Relaxed surfaces of KPb4V3O12 (P-3)

Miller indices refer to the conventional cell with roughly a = 10.2 Å, c = 7.5 Å. A slab's termination, or an adsorbate's site, needn't be the most stable one. Unless it was free, the lattice is the bulk crystal's, which may come from another functional.

A (0001) slab (4 K, 48 O, 16 Pb and 12 V atoms), relaxed in r2SCAN:
80
Lattice="10.114 0 0 -5.057 8.7589 0 0 0 30.1802" pbc="T T F"
K 0 5.839 7.776
O 0.837 3.183 8.198
O -2.719 6.443 8.198
O 1.882 7.892 8.198
O 6.339 1.573 9.463
O 3.25 2.483 9.463
V 1.794 3.408 9.529
O 5.582 4.703 9.463
V -3.003 5.501 9.529
V 1.208 8.609 9.529
Pb -1.231 2.225 9.69
O -1.663 4.405 9.742
O 2.074 5.116 9.742
Pb 3.745 6.58 9.69
O -0.411 7.997 9.742
Pb -2.514 8.712 9.69
O 0.811 2.835 10.846
Pb 5.057 2.92 10.849
O -3.007 6.639 10.846
O 2.196 8.043 10.846
Pb 0 5.839 11.575
O 2.911 0.698 11.885
O 8.054 2.172 11.885
O 4.206 5.889 11.885
O 5.478 0.73 13.065
O 2.95 3.65 13.065
O 6.743 4.379 13.065
V 3.875 0.105 13.182
Pb 1.252 2.226 13.209
V 8.085 3.303 13.182
O -0.523 4.135 13.163
V 3.211 5.351 13.182
O 1.737 6.238 13.163
Pb -3.755 6.562 13.209
O -1.214 7.144 13.163
Pb 2.503 8.73 13.209
O 3.122 0.698 14.568
O 7.949 2.355 14.568
O 4.1 5.706 14.568
K 5.057 2.92 14.88
K 0 5.839 15.3
O 0.957 3.053 15.613
O -2.892 6.404 15.613
O 1.935 8.061 15.613
Pb 2.554 0.029 16.972
O 6.271 1.615 17.017
Pb 8.812 2.197 16.972
O 3.32 2.521 17.017
V 1.846 3.408 16.998
O 5.58 4.624 17.017
V -3.028 5.456 16.998
Pb 3.805 6.533 16.972
V 1.182 8.654 16.998
O -1.686 4.38 17.115
O 2.107 5.109 17.115
O -0.421 8.029 17.115
O 0.851 2.87 18.295
O -2.997 6.587 18.295
O 2.146 8.061 18.295
Pb 5.057 2.92 18.605
O 2.861 0.716 19.334
O 8.064 2.12 19.334
Pb 0 5.839 19.331
O 4.246 5.924 19.334
O 5.468 0.762 20.438
O 2.983 3.643 20.438
O 6.72 4.354 20.438
Pb 7.571 0.047 20.49
Pb 1.312 2.179 20.49
Pb 6.288 6.534 20.49
V 3.849 0.15 20.651
V 8.06 3.258 20.651
O -0.525 4.056 20.717
V 3.262 5.351 20.651
O 1.807 6.276 20.717
O -1.282 7.186 20.717
O 3.175 0.867 21.982
O 7.776 2.316 21.982
O 4.22 5.576 21.982
K 5.057 2.92 22.404

A (0001) slab (4 K, 48 O, 16 Pb and 12 V atoms), relaxed in r2SCAN:
80
Lattice="10.114 0 0 -5.057 8.7589 0 0 0 30.0646" pbc="T T F"
Pb 0 5.839 7.846
O 3.124 0.84 8.161
O 7.825 2.285 8.161
O 4.223 5.634 8.161
O -0.452 4.116 9.197
O 1.718 6.31 9.197
O -1.266 7.092 9.197
V 3.841 0.086 9.426
V 8.119 3.283 9.426
V 3.211 5.39 9.426
Pb 7.591 0.113 9.622
Pb 1.36 2.128 9.622
Pb 6.22 6.517 9.622
O 5.459 0.621 9.665
O 2.866 3.721 9.665
O 6.847 4.417 9.665
O 2.849 0.588 10.773
O 8.181 2.174 10.773
O 4.141 5.998 10.773
K 5.057 2.92 11.086
K 0 5.839 11.343
O 0.892 2.801 11.877
O -3.077 6.586 11.877
O 2.186 8.131 11.877
O -1.655 4.386 12.984
O 2.086 5.133 12.984
O -0.431 7.999 12.984
Pb 2.553 0.021 13.11
Pb 8.819 2.201 13.11
Pb 3.798 6.537 13.11
O 6.224 1.603 13.238
O 3.333 2.567 13.238
V 1.851 3.43 13.156
O 5.613 4.589 13.238
V -3.012 5.44 13.156
V 1.161 8.647 13.156
O 0.934 3.173 14.55
O -2.776 6.364 14.55
O 1.842 7.981 14.55
Pb 5.057 2.92 14.842
Pb 0 5.839 15.223
O 3.215 0.778 15.515
O 7.833 2.395 15.515
O 4.123 5.586 15.515
O -0.556 4.17 16.827
O 1.724 6.192 16.827
O -1.167 7.156 16.827
V 3.896 0.112 16.908
V 8.069 3.318 16.908
V 3.206 5.329 16.908
Pb 1.259 2.222 16.955
Pb -3.762 6.558 16.955
Pb 2.504 8.738 16.955
O 5.488 0.76 17.08
O 2.971 3.626 17.08
O 6.712 4.373 17.08
O 2.871 0.628 18.188
O 8.134 2.173 18.188
O 4.165 5.958 18.188
K 5.057 2.92 18.722
K 0 5.839 18.978
O 0.916 2.761 19.291
O -3.124 6.585 19.291
O 2.208 8.171 19.291
Pb -1.163 2.242 20.443
O -1.79 4.342 20.399
O 2.191 5.038 20.399
Pb 3.697 6.631 20.443
O -0.402 8.138 20.399
Pb -2.534 8.646 20.443
V 1.846 3.369 20.639
V -3.062 5.475 20.639
V 1.216 8.673 20.639
O 6.323 1.667 20.868
O 3.339 2.449 20.868
O 5.509 4.643 20.868
O 0.834 3.125 21.903
O -2.768 6.474 21.903
O 1.933 7.919 21.903
Pb 5.057 2.92 22.219

A (11-20) slab (6 K, 72 O, 24 Pb and 18 V atoms), relaxed in r2SCAN:
120
Lattice="7.4427 0 0 0 17.5179 0 0 0 30.7309" pbc="T T F"
O 3.786 17.447 7.837
K 0.13 3.197 7.931
Pb 3.506 14.65 7.984
O 1.103 0.923 8.382
O 2.19 12.883 8.389
O 3.308 5.834 8.667
O 0.546 5.696 8.786
V 2.365 17.484 8.833
O 1.847 15.817 8.957
Pb 5.419 6.567 9.138
Pb 5.81 10.867 9.289
O 6.058 13.047 9.424
O 5.507 2.506 9.522
Pb 5.275 0.208 9.603
V 1.965 5.364 9.609
O 0.671 10.882 9.779
V 1.985 12.004 9.818
O 1.98 3.668 9.932
O 3.389 11.089 10.112
O 4.296 15.033 10.108
O 3.048 0.423 10.38
Pb 1.919 8.675 10.37
V 5.718 14.196 10.643
O 4.396 8.017 10.727
O 5.444 5.11 10.801
O 6.926 15.358 10.853
V 5.489 3.383 10.998
O 7.055 8.072 10.98
O 2.01 6.264 11.116
O 1.817 13.054 11.189
Pb 1.758 15.284 11.455
Pb 1.924 2.291 11.641
O 5.645 10.398 11.576
V 5.658 8.662 11.695
O 6.843 2.985 11.923
O 4.181 2.9 11.994
O 5.464 13.408 12.149
O 2.031 9.527 12.461
K 7.314 5.807 12.789
Pb 3.874 11.784 12.763
Pb 3.509 5.853 12.871
K 0.131 11.691 12.893
O 5.497 8.072 13.296
O 1.954 4.159 13.403
O 0.636 14.647 13.714
O 3.33 14.322 13.75
Pb 5.601 2.197 14.116
O 1.909 7.166 14.053
V 1.889 8.886 14.062
Pb 5.616 15.309 14.069
O 5.557 4.396 14.472
O 5.435 11.312 14.579
V 1.924 14.081 14.679
O 0.484 9.467 14.822
O 0.533 2.273 14.939
V 1.884 3.296 14.9
O 1.759 12.382 14.946
O 3.217 2.252 15.026
O 3.163 9.478 15.029
Pb 1.858 17.47 15.334
Pb 5.585 8.807 15.397
O 4.225 6.507 15.705
O 4.279 16.799 15.702
V 5.558 5.463 15.831
O 6.91 6.486 15.792
O 5.684 13.895 15.785
O 6.959 16.81 15.909
V 5.519 12.196 16.052
O 2.008 14.965 16.152
O 1.886 4.363 16.259
Pb 1.842 6.562 16.615
O 5.533 1.593 16.677
Pb 1.827 10.968 16.661
V 5.554 17.391 16.669
O 6.806 11.63 17.017
O 4.112 11.955 16.981
O 5.489 4.6 17.328
O 1.946 0.687 17.435
K 7.312 14.586 17.838
Pb 3.933 2.906 17.86
K 0.128 2.952 17.942
Pb 3.569 14.493 17.968
O 5.412 16.749 18.27
O 1.979 12.869 18.582
O 3.262 5.859 18.737
O 0.6 5.774 18.808
V 1.784 0.097 19.036
Pb 5.518 6.468 19.09
O 1.797 15.879 19.155
Pb 5.685 10.992 19.276
O 5.626 13.223 19.542
O 5.433 2.495 19.615
V 1.953 5.375 19.733
O 0.387 0.687 19.751
O 1.999 3.649 19.93
O 0.517 10.918 19.878
O 3.046 0.742 20.004
V 1.724 12.081 20.088
Pb 5.524 0.084 20.361
O 4.395 8.336 20.351
O 3.147 11.244 20.623
O 4.054 15.188 20.619
O 5.462 5.091 20.799
V 5.458 14.273 20.913
O 6.772 15.395 20.952
V 5.477 3.395 21.122
Pb 2.167 8.551 21.128
O 1.936 6.253 21.209
O 1.385 13.23 21.307
Pb 1.633 15.41 21.442
Pb 2.024 2.192 21.593
O 5.596 10.46 21.774
O 6.897 3.063 21.945
V 5.078 8.792 21.898
O 4.134 2.925 22.064
O 6.34 7.835 22.349
O 5.253 13.394 22.342
Pb 3.937 11.627 22.747
K 7.312 5.562 22.8
O 3.657 8.83 22.894

A (10-11) slab (4 K, 48 O, 16 Pb and 12 V atoms), relaxed in r2SCAN with the first 36 atoms held:
80
Lattice="10.114 0 0 -5.057 11.494 0 0 0 27.9488" pbc="T T F"
V 7.095 2.943 11.837
O 2.079 2.683 12.049
O 0.424 8.481 12.085
O 2.884 10.469 12.134
O 7.151 4.597 12.213
Pb 0 11.433 12.229
O 5.598 2.255 12.341
O 0.86 0.208 12.414
O 8.458 2.124 12.524
V -1.183 7.984 12.498
Pb 2.503 7.861 12.56
K 0 4.364 12.928
O -2.025 9.334 13.098
V 1.835 1.381 13.164
O 4.13 4.765 13.452
O 3.32 0.677 13.682
O -1.196 6.712 13.66
Pb 8.822 0.481 13.972
Pb 6.349 6.194 13.976
O 1.737 5.997 14.267
O 1.196 11.456 14.289
O 0.927 1.909 14.497
V 3.222 5.293 14.784
O 2.025 8.834 14.851
K 5.057 2.311 15.021
O 6.713 4.551 15.425
Pb -2.503 10.308 15.388
O 4.197 6.467 15.535
V 1.183 10.185 15.45
O -0.542 4.419 15.608
O 8.02 2.077 15.736
Pb 0 6.736 15.72
O -2.884 7.7 15.815
O 2.978 3.991 15.9
O -0.424 9.688 15.863
V 8.076 3.732 16.111
O -0.799 11.306 7.875
Pb 6.093 1.426 8.493
O 1.777 0.966 8.619
O 0.771 6.441 8.687
V 3.282 0.379 9.106
K 0.25 8.936 9.147
O 1.874 3.887 9.351
O 1.687 11.24 9.725
O 4.251 1.655 9.828
V 1.031 5.318 9.846
Pb 0.336 1.961 10.008
Pb 7.613 5.48 10.033
O 4.618 11.053 9.999
O 7.185 2.887 10.131
O 2.972 8.785 10.12
O -1.997 10.627 10.314
O -0.532 4.707 10.414
V 3.065 10.411 10.437
Pb 3.633 3.928 11.005
O -2.032 7.478 11.098
O 1.961 5.861 11.206
Pb -3.824 9.744 11.208
O 3.096 0.814 16.743
Pb 3.824 8.424 16.74
Pb 1.424 2.747 16.943
O 2.032 10.691 16.851
O 5.589 1.968 17.534
V -3.065 7.757 17.512
O 1.997 7.541 17.635
O 7.986 3.788 17.818
O -2.972 9.384 17.829
Pb 7.558 1.195 17.916
Pb 4.721 4.713 17.94
O 5.496 7.116 17.95
V 4.026 1.356 18.103
O 0.806 5.02 18.121
O -1.687 6.929 18.224
O 3.183 2.788 18.598
V 1.775 6.295 18.842
K -0.25 9.233 18.802
O 4.286 0.234 19.262
O 3.28 5.709 19.33
Pb -1.036 5.249 19.456
O 0.799 6.862 20.074
